Relaxed structures from a DFT study of interstitial H in amorphous In-Ga-Zn oxide (In:Ga:Zn = 1:3:2)

They can include metastable forms and reference structures, such as a clean host or a free molecule. Learned potentials proposed many of the starting structures, and made any amorphous part.

A periodic cell (Ga36HIn12O96Zn24, charge -1), relaxed in HSE06:
169
Lattice="12.9295 0 0 0 12.9295 0 0 0 12.9295" pbc="T T T"
Ga 4.037 6.585 0.005
Ga 1.066 7.809 0.069
O 1.784 11.438 0.136
O 6.801 1.851 0.468
O 2.094 2.022 0.554
O 5.488 7.551 0.625
Ga 3.889 1.949 0.66
O 0.377 6.279 0.804
O 4.683 10.46 0.789
In 8.351 3.331 0.863
O 6.089 4.985 0.91
O 4.251 0.152 0.955
Ga 7.195 6.509 1.123
In 11.309 6.143 1.302
O 3.243 5.614 1.363
Ga 11.007 9.746 1.438
O 1.473 8.764 1.629
O 0.258 0.632 1.716
Ga 1.316 10.615 1.723
O 7.275 12.134 1.72
O 10.32 12.556 1.676
O 8.565 5.068 1.957
Ga 6.865 0.994 2.092
O 4.359 2.958 2.131
Ga 4.705 4.752 2.086
Zn 1.428 5.236 2.103
O 10.754 7.974 2.076
O 12.41 10.806 2.053
Ga 1.311 2.031 2.222
O 9.328 9.996 2.204
In 4.953 11.657 2.527
Ga 8.909 11.715 2.514
O 8.347 1.973 2.564
O 7.403 7.659 2.563
O 0.601 3.605 2.692
Ga 11.903 12.702 2.651
O 2.647 11.389 2.798
O 11.209 5.179 3.121
Ga 9.063 8.312 3.103
Ga 2.153 8.041 3.239
O 5.64 0.632 3.442
Zn 5.633 7.585 3.519
O 3.914 8.388 3.467
Ga 9.253 4.99 3.648
O 5.202 5.612 3.587
O 2.304 1.342 3.682
O 11.218 1.323 3.724
Zn 4.104 1.996 3.812
Zn 11.912 3.402 3.808
O 1.48 6.412 3.763
Ga 1.857 12.508 4.028
Ga 9.381 1.528 4.058
O 5.426 10.671 4.25
O 9.127 12.443 4.169
O 9.469 6.769 4.276
O 0.014 12.431 4.27
O 1.588 9.35 4.403
O 9.831 3.455 4.536
Zn 11.457 6.489 4.59
O 8.907 9.347 4.699
In 3.592 9.909 4.97
Zn 6.987 9.88 5.144
In 5.76 4.581 5.22
O 7.821 4.895 5.185
O 5.064 2.693 5.295
O 6.431 7.971 5.313
Ga 12.137 0.784 5.437
Zn 6.293 1.144 5.359
O 8.132 1.684 5.466
Ga 1.426 5.77 5.509
O 2.768 11.881 5.505
O 12.451 2.679 5.633
Zn 7.992 6.876 5.608
O 2.396 4.26 5.837
O 12.561 5.326 5.756
O 11.64 8.049 5.776
Zn 0.427 9.008 5.813
Ga 9.427 11.787 5.903
Ga 8.54 3.359 6.131
Ga 9.998 8.852 6.107
O 10.633 0.213 6.343
O 7.668 11.313 6.331
O 0.665 0.613 6.705
In 1.391 2.614 6.719
O 3.814 8.896 6.731
O 1.263 7.227 6.76
Zn 5.219 7.622 6.839
O 10.419 10.48 6.796
Ga 11.66 3.937 6.879
O 5.152 5.586 6.874
Ga 1.569 11.944 6.91
O 8.982 7.694 7.096
O 0.489 10.493 7.056
O 5.897 0.639 7.222
O 10.019 3.019 7.278
Zn 3.702 4.275 7.405
O 10.75 5.428 7.546
In 12.286 6.763 7.628
O 7.421 3.659 7.661
Zn 4.018 0.62 7.77
Ga 6.995 12.17 7.797
Zn 9.944 1.198 7.858
O 3.069 2.335 7.917
Zn 2.526 8.198 7.975
O 0.11 3.541 8.146
H 2.686 5.204 8.313
O 2.743 12.155 8.297
O 6.316 7.676 8.427
In 11.845 10.46 8.412
Zn 9.354 4.54 8.541
Zn 6.388 5.311 8.474
O 8.559 12.807 8.508
Zn 6.242 2.392 8.668
Ga 8.162 7.641 8.719
O 12.02 8.434 8.816
O 5.971 11.171 8.969
O 5.015 4.089 9.271
O 8.13 5.888 9.357
O 3.413 7.12 9.409
O 10.723 0.904 9.614
Zn 6.222 9.28 9.597
O 2.283 9.488 9.555
O 4.715 0.968 9.652
O 12.835 6.022 9.703
Ga 0.479 4.28 9.823
Ga 3.588 5.325 9.845
Ga 2.054 11.304 9.8
O 0.228 11.578 9.819
O 8.152 9.015 9.9
O 10.545 10.876 9.954
Ga 9.54 12.39 10.021
In 3.129 2.234 10.213
Ga 5.04 12.148 10.182
In 12.648 0.845 10.261
O 7.16 1.827 10.283
O 9.96 3.948 10.309
O 2.232 4.1 10.411
Ga 12.071 7.573 10.476
Ga 3.34 8.468 10.636
O 1.687 0.866 10.785
Zn 8.722 2.576 10.895
O 10.316 7.342 10.909
O 12.618 3.014 10.968
O 3.489 11.578 10.982
O 4.994 9.137 11.089
In 9.067 5.698 11.327
O 4.488 5.586 11.482
Zn 11.888 10.935 11.463
Ga 6.131 1.384 11.707
O 0.03 8.547 11.729
O 8.931 12.64 11.715
Ga 11.094 3.524 11.755
In 9.071 8.869 11.758
O 5.927 12.495 11.751
O 4.606 2.498 11.948
O 7.738 4.107 11.916
Zn 5.819 4.315 11.923
O 12.113 12.836 12.07
O 2.762 7.744 12.253
O 9.923 2.331 12.611
O 7.408 9.842 12.616
O 10.668 9.931 12.606
Zn 7.509 11.73 12.625
O 10.653 5.006 12.71
O 8.259 7.056 12.668
Zn 1.022 0.375 12.799
Zn 10.387 0.401 12.838
Ga 5.72 9.207 12.806
Ga 3.605 11.671 12.825

A periodic cell (Ga36HIn12O96Zn24, charge -1), relaxed in r2SCAN:
169
Lattice="12.9295 0 0 0 12.9295 0 0 0 12.9295" pbc="T T T"
Ga 1.094 7.921 0.021
O 10.402 4.706 0.06
O 1.751 11.465 0.17
O 6.791 1.922 0.5
O 2.045 2.06 0.597
O 0.277 6.358 0.563
Ga 3.845 1.968 0.697
O 5.37 7.568 0.684
O 4.639 10.473 0.801
In 8.539 3.329 0.865
O 5.915 5.03 0.91
O 4.207 0.173 1.003
In 11.179 6.346 1.019
O 3.125 5.545 1.227
Ga 7.095 6.47 1.197
Ga 10.926 9.876 1.458
O 1.521 8.78 1.622
O 10.297 12.51 1.718
O 0.251 0.623 1.784
Ga 1.304 10.628 1.761
O 7.195 12.192 1.767
Zn 1.253 5.252 1.856
O 8.338 5.059 2.031
O 10.677 8.084 2.024
Ga 6.839 1.086 2.132
Ga 4.551 4.766 2.097
O 12.394 10.82 2.112
O 4.292 2.96 2.204
O 9.199 10.058 2.18
Ga 1.277 2.05 2.286
O 8.395 1.98 2.564
O 7.329 7.703 2.572
In 4.937 11.703 2.559
Ga 8.834 11.774 2.589
O 0.59 3.652 2.716
Ga 11.879 12.704 2.718
O 11.18 5.356 2.921
O 2.626 11.392 2.861
Ga 9.007 8.368 3.086
Ga 2.15 8.006 3.257
O 5.632 0.747 3.519
O 1.435 6.342 3.521
Zn 5.587 7.653 3.515
O 3.89 8.452 3.485
Ga 9.323 5.086 3.575
O 5.071 5.676 3.569
O 2.275 1.355 3.748
O 11.197 1.266 3.787
Zn 4.043 2.076 3.942
Zn 11.951 3.65 3.892
Ga 9.399 1.621 4.095
Ga 1.83 12.518 4.082
O 9.447 6.848 4.24
O 9.032 12.503 4.243
O 5.387 10.739 4.31
Zn 11.56 6.612 4.402
O 1.571 9.298 4.449
O 12.924 12.405 4.364
O 9.926 3.554 4.478
O 8.82 9.399 4.685
In 3.56 9.912 5.044
In 5.837 4.691 5.151
O 7.875 4.976 5.209
Ga 1.544 5.432 5.158
Zn 6.943 9.922 5.156
O 6.359 8.005 5.347
Zn 6.32 1.216 5.39
O 5.04 2.801 5.436
O 12.637 5.212 5.39
Ga 12.072 0.785 5.493
O 8.146 1.828 5.487
Zn 7.968 6.965 5.55
O 11.602 8.197 5.466
O 2.711 11.901 5.588
O 12.419 2.658 5.692
Zn 0.226 9.236 5.705
O 2.435 3.923 5.756
Ga 9.989 8.868 6.029
Ga 9.389 11.83 5.963
O 2.529 6.647 6.149
Ga 8.529 3.488 6.21
H 3.397 6.22 6.303
O 10.545 0.294 6.425
O 7.656 11.283 6.407
In 1.326 2.498 6.812
Ga 11.793 4.126 6.801
O 5.019 5.614 6.793
O 10.404 10.487 6.782
O 0.516 0.555 6.879
Zn 5.185 7.701 6.919
O 3.807 9.023 6.891
O 8.983 7.712 7.046
Ga 1.497 11.927 6.992
Zn 4.005 3.77 7.1
O 0.39 10.495 7.116
O 5.89 0.606 7.216
O 10.037 3.284 7.329
O 7.196 3.639 7.556
O 11.137 5.688 7.555
Zn 2.314 8.061 7.733
Zn 4.02 0.441 7.773
Zn 9.952 1.389 7.895
O 3.067 2.162 7.903
In 12.731 7.04 7.866
Ga 7.003 12.158 7.857
O 0.138 3.649 8.164
O 2.717 12.071 8.349
Zn 6.385 5.303 8.358
O 8.528 0.01 8.526
O 6.358 7.526 8.469
In 11.745 10.43 8.481
Zn 6.28 2.258 8.605
Zn 9.838 4.838 8.641
Ga 8.228 7.598 8.684
O 4.87 4.07 9.019
O 11.607 8.426 9.082
O 6.05 11.119 9.066
O 3.346 6.945 9.201
O 8.319 5.858 9.336
O 2.22 9.366 9.511
O 4.738 0.908 9.635
O 10.679 1.037 9.672
Zn 6.316 9.203 9.689
Ga 3.707 5.286 9.848
Ga 2.049 11.161 9.828
Ga 0.441 4.339 9.882
O 0.235 11.536 9.857
O 12.846 6.092 10
O 8.244 8.872 9.976
O 10.515 11.001 10.006
O 2.277 4.126 10.123
Ga 9.495 12.489 10.052
In 3.136 2.192 10.164
Ga 5.047 12.105 10.234
In 12.64 0.794 10.276
O 7.135 1.884 10.295
O 10.038 3.998 10.376
Ga 3.328 8.311 10.467
Ga 12.027 7.633 10.703
O 1.682 0.89 10.838
Zn 8.761 2.575 10.838
O 12.673 3.042 11.044
O 4.963 8.986 11.037
O 3.486 11.505 11.003
O 4.6 5.567 11.428
In 9.005 5.658 11.41
Zn 11.968 10.846 11.489
Ga 6.152 1.4 11.749
O 10.525 7.199 11.695
O 8.834 12.665 11.741
Ga 11.116 3.459 11.832
O 0.04 8.826 11.765
O 5.882 12.517 11.817
O 7.734 4.057 11.947
In 9.018 8.841 11.923
O 4.575 2.497 11.958
Zn 5.83 4.233 12.046
O 2.724 7.633 12.11
O 12.118 12.793 12.099
O 9.929 2.188 12.531
O 7.293 9.847 12.575
O 10.565 10.059 12.625
O 8.081 7.026 12.675
Zn 7.459 11.729 12.691
Zn 10.367 0.274 12.845
Zn 0.99 0.404 12.846
Ga 5.611 9.185 12.801
Ga 3.569 11.693 12.847
Ga 4.025 6.539 12.884

A periodic cell (Ga36HIn12O96Zn24, charge -1), relaxed in HSE06:
169
Lattice="12.9295 0 0 0 12.9295 0 0 0 12.9295" pbc="T T T"
Ga 1.096 7.91 0.031
O 10.415 4.728 0.05
O 1.753 11.46 0.178
O 6.788 1.919 0.497
O 2.049 2.04 0.604
O 0.277 6.356 0.587
Ga 3.844 1.957 0.697
O 5.375 7.571 0.672
O 4.65 10.476 0.797
In 8.528 3.328 0.871
O 5.921 5.04 0.916
O 4.213 0.162 0.995
In 11.193 6.329 1.043
O 3.139 5.543 1.231
Ga 7.103 6.473 1.19
Ga 10.924 9.863 1.45
O 1.521 8.773 1.628
O 10.3 12.518 1.721
O 0.235 0.63 1.781
Ga 1.297 10.619 1.762
O 7.213 12.191 1.763
Zn 1.269 5.245 1.869
O 8.347 5.05 2.025
O 10.651 8.071 1.993
Ga 6.845 1.075 2.124
Ga 4.561 4.763 2.096
O 12.389 10.81 2.103
O 4.295 2.961 2.189
O 9.223 10.063 2.206
Ga 1.274 2.041 2.284
O 8.393 1.977 2.557
O 7.333 7.698 2.564
In 4.932 11.7 2.552
Ga 8.844 11.778 2.591
O 0.584 3.64 2.705
Ga 11.876 12.706 2.717
O 11.177 5.356 2.933
O 2.615 11.393 2.851
Ga 9.004 8.366 3.083
Ga 2.154 8.002 3.262
O 5.638 0.739 3.507
O 1.467 6.331 3.533
Zn 5.587 7.638 3.521
O 3.89 8.445 3.494
Ga 9.321 5.085 3.571
O 5.091 5.656 3.568
O 2.283 1.343 3.729
O 11.191 1.265 3.792
Zn 4.055 2.064 3.917
Zn 11.955 3.654 3.898
Ga 9.397 1.628 4.089
Ga 1.828 12.514 4.077
O 9.444 6.843 4.231
O 9.036 12.503 4.244
O 5.372 10.739 4.294
Zn 11.543 6.607 4.432
O 12.921 12.412 4.351
O 9.915 3.556 4.472
O 1.579 9.287 4.455
O 8.805 9.386 4.686
In 3.559 9.904 5.041
In 5.843 4.683 5.151
O 7.869 4.98 5.21
Ga 1.541 5.437 5.175
Zn 6.936 9.936 5.157
O 6.364 8.011 5.341
Zn 6.319 1.227 5.395
O 5.038 2.806 5.418
O 12.635 5.212 5.393
O 11.587 8.226 5.439
Ga 12.073 0.79 5.486
O 8.145 1.839 5.476
Zn 7.976 6.976 5.548
O 2.698 11.882 5.577
O 12.414 2.661 5.703
Zn 0.211 9.256 5.689
O 2.412 3.918 5.771
Ga 9.982 8.881 6.028
Ga 9.391 11.84 5.965
Ga 8.531 3.494 6.202
O 2.533 6.63 6.171
H 3.401 6.207 6.311
O 10.551 0.296 6.422
O 7.657 11.303 6.41
O 0.535 0.561 6.846
In 1.316 2.503 6.827
Ga 11.797 4.129 6.81
O 5.012 5.611 6.767
O 10.397 10.493 6.785
Zn 5.193 7.699 6.904
O 3.813 9.018 6.876
O 8.987 7.722 7.049
Ga 1.496 11.927 6.984
Zn 3.989 3.776 7.093
O 0.375 10.511 7.108
O 5.89 0.616 7.227
O 10.034 3.293 7.322
O 7.199 3.654 7.546
O 11.154 5.687 7.572
Zn 2.33 8.057 7.742
Zn 4.016 0.452 7.788
Zn 9.968 1.394 7.89
O 3.056 2.166 7.911
In 12.741 7.035 7.893
Ga 7.006 12.17 7.863
O 0.139 3.65 8.17
Zn 6.371 5.315 8.342
O 2.711 12.068 8.341
O 8.525 0.024 8.536
O 6.368 7.515 8.457
In 11.751 10.419 8.477
Zn 6.29 2.277 8.604
Zn 9.843 4.838 8.648
Ga 8.233 7.598 8.686
O 4.862 4.091 9.004
O 11.627 8.431 9.092
O 6.045 11.132 9.063
O 3.345 6.939 9.226
O 8.34 5.872 9.349
O 2.237 9.367 9.521
O 4.719 0.907 9.649
O 10.708 1.02 9.652
Zn 6.315 9.205 9.684
Ga 2.052 11.157 9.822
Ga 0.443 4.335 9.891
Ga 3.702 5.279 9.862
O 0.242 11.532 9.854
O 12.85 6.086 10.014
O 8.238 8.873 9.973
O 10.525 11.008 9.985
Ga 9.511 12.495 10.042
O 2.279 4.114 10.127
In 3.121 2.185 10.165
Ga 5.041 12.107 10.237
In 12.64 0.776 10.282
O 7.114 1.913 10.306
O 10.024 3.994 10.384
Ga 3.329 8.307 10.48
Ga 12.024 7.627 10.71
O 1.665 0.905 10.831
Zn 8.737 2.592 10.871
O 12.661 3.052 11.048
O 4.964 8.987 11.037
O 3.481 11.513 11.006
O 4.592 5.556 11.44
In 9.01 5.66 11.415
Zn 11.945 10.847 11.483
Ga 6.138 1.398 11.749
O 10.505 7.203 11.665
O 8.85 12.669 11.728
Ga 11.109 3.47 11.832
O 0.035 8.801 11.782
O 5.895 12.518 11.804
In 9.011 8.827 11.915
O 4.568 2.489 11.962
O 7.737 4.071 11.967
Zn 5.827 4.23 12.061
O 2.727 7.632 12.122
O 12.111 12.792 12.094
O 9.925 2.208 12.548
O 7.3 9.844 12.57
O 10.551 10.042 12.621
O 8.079 7.024 12.666
Zn 7.471 11.728 12.676
Zn 10.366 0.29 12.85
Ga 5.619 9.186 12.796
Zn 0.982 0.393 12.853
Ga 4.029 6.539 12.889
Ga 3.564 11.681 12.85

A periodic cell (Ga36HIn12O96Zn24, charge -1), relaxed in r2SCAN:
169
Lattice="12.9295 0 0 0 12.9295 0 0 0 12.9295" pbc="T T T"
Ga 4.058 6.509 0.041
Ga 1.102 7.805 0.07
O 1.754 11.441 0.17
O 6.772 1.869 0.494
O 2.122 2.106 0.525
Ga 3.909 1.963 0.693
O 5.44 7.52 0.712
In 8.498 3.274 0.83
O 0.363 6.284 0.785
O 4.644 10.447 0.807
O 6.023 4.985 0.948
O 4.219 0.155 1.004
Ga 7.19 6.44 1.208
In 11.28 6.171 1.261
O 3.208 5.58 1.392
Ga 10.97 9.776 1.408
O 0.218 0.706 1.59
O 1.558 8.751 1.617
O 10.285 12.492 1.583
O 7.18 12.156 1.748
Ga 1.348 10.61 1.778
O 12.415 10.801 1.947
O 8.489 5.03 2.012
Ga 6.846 1.052 2.144
Zn 1.394 5.241 2.114
O 10.738 8.005 2.056
O 9.263 9.994 2.147
Ga 1.317 2.041 2.179
O 4.389 2.941 2.205
Ga 4.67 4.744 2.155
O 8.388 1.969 2.55
Ga 8.857 11.726 2.46
Ga 11.889 12.719 2.511
O 7.4 7.666 2.587
In 4.943 11.682 2.561
O 0.608 3.612 2.704
O 2.648 11.406 2.87
O 11.197 5.217 3.103
Ga 9.048 8.349 3.122
Ga 2.198 8.017 3.246
O 5.64 0.694 3.535
O 3.951 8.409 3.471
O 2.317 1.348 3.632
O 11.224 1.36 3.587
O 5.213 5.644 3.621
Zn 5.668 7.636 3.557
Ga 9.268 5.005 3.672
Zn 11.898 3.426 3.759
O 1.538 6.386 3.79
Zn 4.095 2.009 3.903
Ga 9.397 1.532 4.079
O 12.891 12.381 4.126
O 9.029 12.478 4.104
Ga 1.84 12.551 4.129
O 9.477 6.816 4.276
O 5.47 10.695 4.284
O 1.584 9.333 4.38
O 9.876 3.463 4.562
Zn 11.458 6.548 4.565
O 8.913 9.436 4.701
In 3.603 9.927 4.972
In 5.883 4.597 5.201
Zn 7.006 9.954 5.232
Ga 12.151 0.811 5.269
O 7.919 4.934 5.268
O 6.49 8.013 5.35
O 8.045 1.77 5.396
Zn 6.259 1.112 5.457
O 4.971 2.762 5.476
O 12.438 2.708 5.59
Ga 1.423 5.815 5.564
O 2.83 11.853 5.553
O 12.552 5.367 5.694
Zn 8.056 6.926 5.656
O 11.633 8.117 5.761
Zn 0.419 9.07 5.798
Ga 9.41 11.868 5.822
O 10.496 0.443 6.084
O 2.406 4.377 6.121
Ga 10.024 8.981 6.116
O 0.931 0.644 6.178
Ga 8.613 3.324 6.188
O 7.714 11.403 6.457
In 1.358 2.626 6.718
O 3.838 8.834 6.695
O 10.493 10.636 6.705
Ga 11.648 4.024 6.787
O 1.197 7.263 6.791
O 5.218 5.576 6.875
Zn 5.262 7.601 6.854
Ga 1.55 12 6.927
O 9.022 7.814 7.123
O 0.56 10.489 7.08
Zn 3.992 3.902 7.234
O 5.971 0.63 7.341
O 10.105 3.014 7.319
O 10.698 5.503 7.478
In 12.179 6.91 7.646
O 7.462 3.616 7.704
Zn 4.042 0.498 7.805
Zn 10.637 1.2 7.885
O 3.041 2.205 7.891
Zn 2.519 8.174 7.895
O 0.052 3.598 8.092
Ga 7.183 12.188 8.07
O 12.201 0.06 8.281
Zn 6.448 5.253 8.435
In 11.881 10.787 8.396
O 2.64 12.155 8.385
O 6.339 7.737 8.462
Zn 6.318 2.26 8.617
Zn 9.418 4.53 8.56
Ga 8.176 7.659 8.729
O 11.856 8.594 8.86
O 5.871 11.121 8.962
O 4.923 4.058 9.078
O 8.146 5.894 9.343
O 3.383 6.885 9.277
O 2.398 9.32 9.492
Zn 6.256 9.316 9.633
H 9.581 10.225 9.604
O 4.661 0.922 9.685
O 12.799 6.108 9.694
O 10.179 11.006 9.697
O 10.117 1.075 9.763
Ga 0.39 4.329 9.764
Ga 2.057 11.105 9.821
Ga 3.712 5.223 9.927
O 8.272 9.058 9.918
Ga 8.959 12.514 9.856
O 2.23 4.106 10.089
O 0.26 11.181 10.09
In 12.516 0.713 10.187
In 3.029 2.142 10.201
Ga 4.98 12.104 10.206
O 7.149 1.824 10.292
O 10.02 4.008 10.327
Ga 12.044 7.678 10.484
Ga 3.407 8.244 10.552
Zn 8.889 2.405 10.718
O 1.589 0.825 10.84
O 12.621 3.004 10.906
O 3.462 11.451 11.008
O 10.367 7.307 11.122
O 5.021 8.942 11.089
In 9.054 5.642 11.357
O 4.57 5.495 11.523
Ga 6.136 1.37 11.726
Zn 12.201 10.713 11.68
O 8.731 12.556 11.693
Ga 11.115 3.463 11.776
O 0.045 8.627 11.774
O 5.822 12.486 11.794
O 4.596 2.498 11.947
O 7.772 4.038 11.924
In 9.013 8.805 11.898
O 12.061 12.738 12.008
Zn 5.881 4.205 12.057
O 2.749 7.572 12.168
O 9.967 2.21 12.561
O 7.326 9.797 12.642
O 10.636 9.973 12.558
Zn 10.295 0.225 12.671
Zn 0.993 0.401 12.729
O 8.204 6.992 12.707
Zn 7.372 11.689 12.69
Ga 5.64 9.15 12.847
Ga 3.577 11.677 12.847
O 10.553 4.84 12.853

A periodic cell (Ga36HIn12O96Zn24, charge -1), relaxed in HSE06:
169
Lattice="12.9295 0 0 0 12.9295 0 0 0 12.9295" pbc="T T T"
Ga 4.06 6.508 0.045
Ga 1.105 7.797 0.078
O 1.754 11.445 0.18
O 6.766 1.854 0.491
O 2.127 2.082 0.54
Ga 3.911 1.949 0.693
O 5.445 7.519 0.7
In 8.462 3.262 0.832
O 0.38 6.285 0.815
O 4.654 10.446 0.805
O 4.228 0.142 1.001
O 6.035 4.988 0.951
Ga 7.202 6.439 1.194
In 11.308 6.165 1.279
O 3.226 5.569 1.392
Ga 10.97 9.766 1.405
O 0.205 0.709 1.594
O 1.558 8.75 1.622
O 10.291 12.498 1.591
Ga 1.339 10.604 1.776
O 7.196 12.145 1.752
O 8.501 5.012 1.994
O 10.729 7.995 2.037
O 12.41 10.791 1.953
Ga 6.844 1.03 2.137
Zn 1.414 5.233 2.13
Ga 1.316 2.029 2.185
O 4.395 2.937 2.192
Ga 4.685 4.736 2.15
O 9.282 9.997 2.167
O 8.377 1.956 2.543
Ga 8.87 11.726 2.469
Ga 11.89 12.72 2.521
O 7.408 7.653 2.577
In 4.933 11.671 2.56
O 0.618 3.601 2.706
O 2.64 11.401 2.861
O 11.195 5.212 3.1
Ga 9.05 8.342 3.114
Ga 2.202 8.02 3.251
O 5.64 0.679 3.525
O 3.951 8.41 3.474
O 2.322 1.334 3.629
O 11.222 1.352 3.602
O 5.226 5.624 3.619
Zn 5.666 7.619 3.554
Ga 9.269 4.998 3.655
Zn 11.91 3.431 3.772
O 1.569 6.383 3.801
Zn 4.104 2.002 3.884
Ga 9.395 1.533 4.066
O 12.898 12.39 4.129
Ga 1.842 12.539 4.12
O 9.043 12.474 4.111
O 9.477 6.804 4.262
O 5.452 10.696 4.28
O 1.591 9.322 4.392
O 9.869 3.459 4.543
Zn 11.442 6.54 4.584
O 8.909 9.411 4.702
In 3.603 9.915 4.978
In 5.891 4.594 5.199
Zn 7.005 9.961 5.224
Ga 12.152 0.81 5.278
O 7.919 4.928 5.256
O 6.49 8.014 5.338
O 8.06 1.77 5.394
Zn 6.268 1.13 5.456
O 4.985 2.767 5.454
O 2.815 11.835 5.545
O 12.445 2.701 5.6
Ga 1.417 5.809 5.566
Zn 8.062 6.934 5.641
O 12.554 5.347 5.664
O 11.628 8.117 5.77
Zn 0.408 9.083 5.799
Ga 9.413 11.878 5.835
O 10.51 0.434 6.105
O 2.391 4.37 6.131
Ga 10.019 8.982 6.12
O 0.925 0.644 6.199
Ga 8.625 3.328 6.173
O 7.715 11.411 6.458
In 1.357 2.62 6.728
O 3.829 8.815 6.686
O 10.482 10.633 6.713
Ga 11.669 4.033 6.79
O 1.186 7.248 6.798
Zn 5.275 7.603 6.845
O 5.227 5.572 6.859
Ga 1.553 11.997 6.924
O 9.022 7.81 7.122
O 0.538 10.507 7.076
Zn 3.982 3.918 7.235
O 5.969 0.637 7.346
O 10.115 3.041 7.306
O 10.739 5.516 7.485
O 7.472 3.617 7.687
In 12.188 6.933 7.663
Zn 4.037 0.504 7.822
Zn 10.633 1.22 7.893
O 3.035 2.208 7.897
Zn 2.527 8.152 7.902
O 0.066 3.604 8.091
Ga 7.17 12.186 8.07
O 12.187 0.07 8.316
Zn 6.452 5.244 8.424
In 11.877 10.802 8.4
O 2.636 12.14 8.384
O 6.346 7.752 8.452
Zn 6.351 2.257 8.603
Zn 9.44 4.558 8.556
Ga 8.177 7.666 8.728
O 11.872 8.603 8.867
O 5.859 11.131 8.965
O 4.914 4.077 9.068
O 8.144 5.902 9.334
O 3.376 6.878 9.297
O 2.406 9.312 9.496
Zn 6.252 9.32 9.629
H 9.581 10.237 9.612
O 4.639 0.915 9.701
O 12.799 6.109 9.698
O 10.175 11.015 9.698
O 10.098 1.091 9.765
Ga 0.396 4.335 9.763
Ga 2.052 11.09 9.818
Ga 3.709 5.219 9.941
O 8.266 9.07 9.909
Ga 8.957 12.525 9.867
O 2.232 4.099 10.097
O 0.259 11.163 10.092
In 12.511 0.739 10.197
In 3.019 2.138 10.197
Ga 4.965 12.1 10.214
O 7.134 1.844 10.3
O 9.998 4.014 10.328
Ga 12.032 7.673 10.486
Ga 3.405 8.24 10.561
Zn 8.882 2.412 10.731
O 1.571 0.853 10.839
O 12.599 3.019 10.891
O 10.327 7.324 11.047
O 3.448 11.455 11.015
O 5.015 8.945 11.089
In 9.051 5.65 11.351
O 4.565 5.491 11.532
Ga 6.125 1.362 11.72
Zn 12.158 10.733 11.662
O 8.735 12.575 11.701
Ga 11.107 3.496 11.771
O 0.024 8.59 11.793
O 5.829 12.481 11.784
O 7.775 4.051 11.937
In 9.005 8.8 11.879
O 4.593 2.49 11.952
O 12.048 12.754 11.995
Zn 5.877 4.199 12.065
O 2.752 7.572 12.178
O 9.971 2.254 12.582
O 7.328 9.792 12.63
O 10.626 9.951 12.558
Zn 10.292 0.262 12.687
Zn 0.986 0.397 12.732
O 8.203 6.995 12.691
Zn 7.378 11.686 12.686
O 10.605 4.918 12.799
Ga 5.644 9.148 12.841
Ga 3.572 11.665 12.855
